Relaxed surfaces of AgI2Cs2F3H2 (C2)

Miller indices refer to the conventional cell with roughly a = 6.5 Å, b = 23.9 Å, c = 6.5 Å, beta = 90.5°. A slab's termination, or an adsorbate's site, needn't be the most stable one. Unless it was free, the lattice is the bulk crystal's, which may come from another functional.

A (110) slab (4 Ag, 8 Cs, 12 F, 8 H and 8 I atoms), relaxed in r2SCAN+rVV10 with the first 15 atoms held:
40
Lattice="6.5027 0 0 0.0059 12.3167 0 0 0 28.4392" pbc="T T F"
H 4.007 1.991 12.07
Cs 0.018 4.558 12.134
Ag 1.647 8.507 12.739
F 3.269 1.47 12.979
Cs 0.018 0.389 13.275
H 2.531 2.381 13.496
I 3.275 10.516 13.874
F 1.897 3.032 13.977
F 5.146 3.15 14.462
I 0.024 7.317 14.749
H 5.785 2.843 15.207
Cs 3.275 5.416 15.27
Ag 4.903 9.365 15.874
F 0.024 2.326 16.115
Cs 3.275 1.247 16.411
I 6.447 5.507 8.384
F 5.117 1.178 8.465
H 6.101 1.228 8.609
Cs 3.23 3.56 8.813
F 0.949 1.304 8.892
H 1.062 1.728 10.052
Ag 5.538 7.428 10.079
Cs 3.287 11.891 10.173
I 0.081 9.872 10.713
F 1.296 2.054 11.023
F 4.626 2.292 11.306
I 3.25 6.53 11.48
H 0.742 3.258 16.639
F 1.36 3.915 17.126
I 0.041 11.317 17.052
F 4.569 3.901 17.489
I 3.393 8.086 17.982
Ag 2.368 10.571 18.445
H 4.343 4.131 18.492
Cs 0.112 6.243 18.645
Cs 6.462 2.134 19.5
F 4.234 4.392 19.695
H 2.883 4.387 19.996
I 3.198 0.259 20.083
F 1.901 4.392 20.15

A (130) slab (6 Ag, 12 Cs, 18 F, 12 H and 12 I atoms), relaxed in r2SCAN+rVV10 with the first 26 atoms held:
60
Lattice="6.5027 0 0 0.0178 15.3711 0 0 0 31.27" pbc="T T F"
F 3.269 5.304 12.547
H 2.531 6.347 12.648
F 1.897 7.137 12.821
Cs 3.275 9.842 13.029
F 5.146 7.444 13.216
Cs 0.018 4.438 13.258
H 5.785 7.467 14.021
I 3.281 13.428 14.291
Ag 1.641 0.386 14.482
I 3.269 2.683 14.699
F 0.024 7.366 15.061
H 0.765 8.406 15.165
F 1.404 9.191 15.345
Cs 0.03 11.905 15.542
F 4.654 9.519 15.722
Cs 3.275 6.501 15.771
H 4.019 9.535 16.53
I 0.018 0.121 16.803
Ag 4.897 2.449 16.995
I 0.024 4.745 17.213
F 3.281 9.43 17.573
H 2.543 10.474 17.673
F 1.908 11.264 17.847
Cs 3.287 13.968 18.054
F 5.158 11.57 18.241
Cs 0.03 8.565 18.284
Cs 0.174 15.316 8.399
F 5.011 2.385 8.489
H 5.942 2.715 8.722
F 0.708 2.905 9.028
I 3.25 9.188 9.158
I 3.412 14.06 9.6
H 0.895 3.972 9.789
Ag 2.292 11.583 9.981
F 1.145 4.711 10.436
Cs 0.024 7.557 10.381
Cs 3.25 2.496 10.844
F 4.78 5.177 10.8
H 4.088 5.317 11.529
I 6.509 11.439 11.602
Ag 4.929 13.781 12.048
I 0.036 0.712 12.141
H 5.82 11.542 19.061
I 3.35 2.147 19.381
Ag 1.573 4.386 19.524
I 3.29 6.646 19.709
F 0.029 11.378 20.047
H 0.831 12.384 20.198
F 1.508 13.139 20.318
Cs 0.08 0.346 20.694
Cs 3.401 10.599 20.842
F 4.433 13.523 20.807
Ag 5.599 6.368 21.213
H 4.206 14.201 21.526
I 0.219 3.977 22.01
I 0.105 8.683 22.199
F 4.051 15.181 22.4
H 2.791 15.345 22.768
F 1.85 0.281 23.046
Cs 3.479 2.749 23.171

A (150) slab (6 Ag, 12 Cs, 18 F, 12 H and 12 I atoms), relaxed in r2SCAN+rVV10 with the first 22 atoms held:
60
Lattice="6.5027 0 0 0.0296 20.1348 0 0 0 27.777" pbc="T T F"
F 3.269 7.199 11.914
F 5.146 9.438 12.027
I 0.012 2.572 12.735
Cs 0.018 6.538 12.818
H 5.785 9.662 12.8
Ag 4.885 0.295 13.096
Cs 0.03 14.339 13.165
I 0.036 18.127 13.492
H 0.765 10.857 13.674
F 1.404 11.662 13.652
F 0.024 9.823 13.833
F 4.654 12.073 13.935
I 3.269 5.198 14.652
Cs 3.275 9.163 14.736
H 4.019 12.291 14.714
Ag 1.641 2.92 15.015
Cs 3.287 16.964 15.084
I 3.263 0.617 15.41
H 2.543 13.485 15.587
F 1.908 14.293 15.558
F 3.281 12.45 15.75
F 5.158 14.688 15.863
I 0.312 17.297 8.627
F 5.078 3.456 8.791
H 6.005 3.813 8.939
Cs 0.025 0.875 9.244
F 0.789 4.105 9.171
Cs 6.424 8.754 9.339
H 0.975 5.285 9.597
I 6.415 12.614 9.556
Ag 5.458 15.248 9.759
F 1.203 6.211 10.01
F 4.702 6.573 10.209
I 3.304 20.024 10.813
H 4.036 6.875 10.912
Cs 3.222 3.851 11.04
Ag 1.549 17.766 11.098
Cs 3.216 11.716 11.286
F 1.919 8.998 11.466
I 3.294 15.478 11.502
H 2.555 8.181 11.633
I 0.048 7.749 16.557
Cs 6.479 11.663 16.656
H 5.766 14.724 16.695
Ag 4.735 5.58 17.083
Cs 0.086 19.424 17.132
I 6.445 3.207 17.279
F 1.243 16.617 17.374
H 0.644 15.836 17.552
F 4.619 17.266 17.662
F 6.448 14.684 17.78
Ag 2.254 7.894 18.251
I 3.156 10.523 18.526
Cs 3.27 14.551 18.461
H 4.028 17.456 18.528
Cs 3.157 2.312 18.896
F 2.239 19.638 19.212
H 2.688 18.74 19.372
F 3.317 17.59 19.508
I 3.565 5.929 19.587

A (010) slab (2 Ag, 4 Cs, 6 F, 4 H and 4 I atoms), relaxed in r2SCAN+rVV10 with the first 6 atoms held:
20
Lattice="6.5027 0 0 -0.0118 6.5027 0 0 0 28.2599" pbc="T T F"
Ag 1.622 1.626 12.098
Ag 4.868 4.876 12.098
I 0 0 13.777
I 3.245 3.251 13.777
Cs 3.251 0 15.748
Cs -0.006 3.251 15.748
Cs 0 0 8.852
I 3.251 0 10.442
I -0.006 3.251 10.442
F 5.259 1.273 17.662
F 1.969 2.009 17.654
F 4.522 4.494 17.654
F 1.232 5.23 17.662
H 5.761 0.655 18.304
H 2.588 2.512 18.295
H 3.903 3.991 18.295
H 0.73 5.847 18.304
F 3.245 3.251 19.147
F 0 0 19.158
Cs -0.006 3.251 19.63

A (041) slab (6 Ag, 12 Cs, 18 F, 12 H and 12 I atoms), relaxed in r2SCAN+rVV10 with the first 23 atoms held:
60
Lattice="6.5027 0 0 3.2277 17.6145 0 0 0 29.2343" pbc="T T F"
F 6.497 11.185 12.263
F 1.872 8.973 12.619
I 3.239 15.874 12.576
Ag 4.886 0.564 12.686
I 6.509 2.895 12.83
Cs 3.245 11.941 13.091
H 2.51 8.834 13.413
Cs 3.257 4.225 14.285
H 3.993 7.742 14.411
F 4.631 6.939 14.477
F 3.251 8.786 14.457
F 1.379 6.561 14.804
I 6.497 13.473 14.767
Ag 4.868 15.777 14.88
I 3.263 0.495 15.023
Cs 6.503 9.54 15.283
H 7.247 6.429 15.602
Cs 6.515 1.824 16.478
H 5.77 5.337 16.599
F 6.509 6.384 16.649
F 5.136 4.531 16.659
F 1.883 4.171 17.005
I 3.251 11.073 16.961
I 6.635 3.166 8.005
I 6.376 7.98 8.436
F 8.228 14.63 8.625
Ag 5.415 5.447 8.814
Cs 3.24 17.181 8.83
H 2.649 14.295 8.857
F 3.909 14.071 9.213
Cs 3.164 9.373 9.702
H 4.108 12.938 9.811
I 3.24 0.707 10.425
Ag 1.611 3.082 10.361
F 4.379 12.117 10.362
I 3.235 5.412 10.637
F 8 11.745 10.59
Cs 6.44 14.379 10.89
H 7.304 11.434 11.25
Cs 6.493 6.736 12.029
H 5.728 10.179 12.203
F 5.052 9.401 12.304
Ag 8.134 13.46 16.997
Cs 3.258 7.215 17.305
I 3.329 15.703 17.317
H 2.499 4.236 17.821
Ag 5.455 11.03 18.611
Cs 6.564 17.245 18.755
F 4.486 2.461 18.903
H 3.878 3.257 18.913
F 3.167 4.417 18.917
F 1.124 1.879 19.332
I 6.439 8.572 19.347
Cs 6.529 4.681 19.44
I 6.727 13.294 19.55
H 0.971 1.065 19.931
F 4.099 17.578 20.626
Cs 3.478 14.454 20.827
H 9.337 17.307 20.89
F 8.406 16.952 21.073

A (061) slab (8 Ag, 16 Cs, 24 F, 16 H and 16 I atoms), relaxed in r2SCAN+rVV10 with the first 29 atoms held:
80
Lattice="6.5027 0 0 3.2158 22.8407 0 0 0 29.624" pbc="T T F"
Ag 4.88 8.001 12.374
I 6.503 10.263 12.962
Cs 6.497 14.065 12.954
H 5.75 18.757 12.983
Cs 6.485 21.867 13.263
I 3.263 2.986 13.513
F 7.871 16.692 13.664
H 7.232 17.492 13.753
F 4.618 16.259 13.912
F 6.491 18.509 13.999
Ag 1.634 5.225 14.064
Cs 3.251 11.288 14.645
I 3.257 7.486 14.653
H 3.984 15.976 14.67
Cs 3.239 19.09 14.954
I 6.52 0.208 15.203
F 8.375 13.91 15.342
H 2.507 14.713 15.439
F 5.123 13.491 15.613
F 3.245 15.731 15.689
Ag 4.892 2.447 15.756
I 6.515 4.709 16.344
Cs 6.509 8.511 16.336
H 5.761 13.203 16.366
Cs 6.497 16.313 16.646
I 6.491 20.272 16.895
F 7.882 11.138 17.046
H 7.244 11.938 17.135
F 4.63 10.705 17.294
F 0.876 4.951 8.258
I 6.637 11.401 8.259
Cs 6.495 7.628 8.489
H 6.59 4.203 8.639
F 5.819 3.495 9.057
F 8.987 21.124 9.178
Ag 5.406 13.49 9.467
I 6.291 16.097 9.51
Cs 5.535 20.236 9.471
H 8.415 21.696 9.733
Cs 3.202 4.446 9.899
F 2.776 1.386 10.131
I 3.225 8.506 10.162
H 3.423 0.633 10.254
F 7.484 22.445 10.516
Ag 1.571 10.802 10.572
F 7.723 19.181 11.139
I 3.241 13.053 11.241
Cs 3.1 16.878 11.219
Cs 6.437 1.83 11.333
F 4.137 21.871 11.529
H 8.296 19.791 11.689
I 6.469 5.736 11.878
H 3.417 21.28 11.954
F 5.041 19.053 12.298
F 9.019 20.543 12.524
F 6.503 12.941 17.383
Ag 4.778 22.464 17.454
I 3.168 1.934 18.031
Cs 3.286 5.892 18.057
H 4.012 10.622 18.109
Cs 3.195 13.709 18.264
I 3.318 17.557 18.626
F 2.043 8.654 18.726
H 2.629 9.437 18.935
F 5.579 7.789 19.181
F 3.347 10.561 19.214
Ag 7.781 19.474 19.264
Cs 6.379 2.914 19.619
I 3.117 21.891 19.689
H 6.185 7.386 19.848
Cs 6.492 10.78 19.824
Ag 5.574 17.376 20.225
I 6.399 14.676 20.298
F 1.741 5.001 20.552
H 1.103 6.042 20.741
F 4.051 4.44 20.834
H 3.098 4.668 20.808
F 7.027 6.92 20.863
Cs 6.353 22.548 21.165
I 6.951 19.025 21.893

A (021) slab (4 Ag, 8 Cs, 12 F, 8 H and 8 I atoms), relaxed in r2SCAN+rVV10 with the first 13 atoms held:
40
Lattice="6.5027 0 0 3.2395 13.5431 0 0 0 28.0292" pbc="T T F"
Cs 3.269 3.934 11.989
I 3.263 11.28 12.303
H 7.259 6.446 12.52
F 6.52 6.742 13.526
H 5.782 5.736 13.818
I 3.275 0.644 13.894
F 5.148 4.992 14.135
Cs 3.269 7.725 14.064
Ag 4.892 11.934 14.515
F 1.895 4.764 14.579
Cs 6.526 2.373 14.841
I 6.52 9.717 15.154
H 2.534 4.89 15.375
I 3.131 3.938 8.202
Cs 6.424 5.688 8.966
F 8.344 8.029 9.213
Ag 2.244 1.624 9.332
I 6.522 12.676 9.34
H 2.816 7.949 9.36
F 4.176 7.817 9.66
H 4.282 7.175 10.69
I 6.509 2.22 11.042
Cs 6.466 9.382 11.072
Ag 8.099 13.49 11.454
F 4.505 6.648 11.588
F 7.896 6.325 11.735
F 3.252 5.168 16.419
Ag 8.768 10.387 16.545
H 4.053 4.192 16.653
Cs 6.49 6.27 16.679
F 4.715 3.484 16.989
I 3.591 12.716 17.031
F 1.436 3.006 17.58
Cs 3.591 0.786 17.717
I 3.244 8.263 18.093
H 7.305 3.45 18.24
F 6.643 4.132 19.147
Cs 3.106 4.851 19.437
H 5.709 3.217 19.565
F 4.977 2.611 19.865

A (151) slab (8 Ag, 16 Cs, 24 F, 16 H and 16 I atoms), relaxed in r2SCAN+rVV10 with the first 35 atoms held:
80
Lattice="9.1878 0 0 -2.2969 16.5382 0 0 0 29.0987" pbc="T T F"
Ag 2.297 16.17 12.292
Ag 6.891 16.171 12.291
H 2.297 7.955 12.487
I 2.297 13.393 12.805
I 6.891 13.395 12.806
F -0.354 6.863 12.887
F 4.948 6.863 12.887
Cs 0 10.161 12.878
Cs 4.594 10.161 12.878
Cs 0 3.855 13.177
Cs 4.594 3.855 13.177
H 5.846 7.222 13.235
H 7.936 7.222 13.235
I 2.297 0.838 13.459
I 6.891 0.838 13.459
F 2.297 7.757 13.753
F 6.891 7.756 13.752
H 2.297 6.498 13.992
F 2.297 5.516 14.297
F 6.891 5.027 14.802
Ag 2.297 12.969 15.597
Ag 6.891 12.968 15.598
H 6.891 4.753 15.793
I 2.297 10.193 16.112
I 6.891 10.192 16.111
F 0.354 3.661 16.193
F 4.24 3.661 16.193
Cs 0 6.959 16.184
Cs 4.594 6.959 16.184
Cs 0 0.653 16.483
Cs 4.594 0.653 16.483
H 1.252 4.02 16.541
H 3.342 4.02 16.541
I 0 14.174 16.765
I 4.594 14.174 16.765
F 6.886 8.468 8.537
F 2.3 11.524 9.139
H 6.887 8.986 9.402
I 2.297 16.473 9.417
I 6.894 16.456 9.412
H 1.293 10.773 9.522
H 3.305 10.769 9.522
F 6.891 11.648 9.601
Ag -0.016 2.584 9.697
Ag 4.6 2.602 9.695
Cs 0.011 13.48 9.809
Cs 4.584 13.482 9.809
I 2.289 4.173 9.883
I 6.892 4.188 9.921
Cs 0.016 7.315 9.907
Cs 4.574 7.307 9.908
F 4.105 10.245 9.859
F 0.492 10.251 9.86
H 6.891 10.772 10.07
F 6.891 9.505 10.637
F 2.297 8.237 11.488
F 6.892 4.507 17.025
F 2.297 4.552 17.02
H 6.891 3.235 17.151
F 6.891 2.226 17.326
F 2.297 1.824 17.898
H 2.296 1.791 18.961
Ag 2.315 9.816 19.071
Ag 6.874 9.824 19.067
I 2.303 7.019 19.3
I 6.886 7.023 19.281
F 5.15 0.523 19.409
F 8.634 0.522 19.409
Cs -0.014 3.89 19.403
Cs 4.607 3.886 19.402
H 5.913 1.091 19.769
H 7.872 1.091 19.769
Cs 2.237 14.088 19.896
Cs 6.951 14.088 19.896
I 0.001 11.082 20.105
I 4.594 11.138 20.108
F 2.295 1.843 20.18
F 6.893 1.857 20.198
H 2.296 0.469 20.463
F 0 16.023 20.585
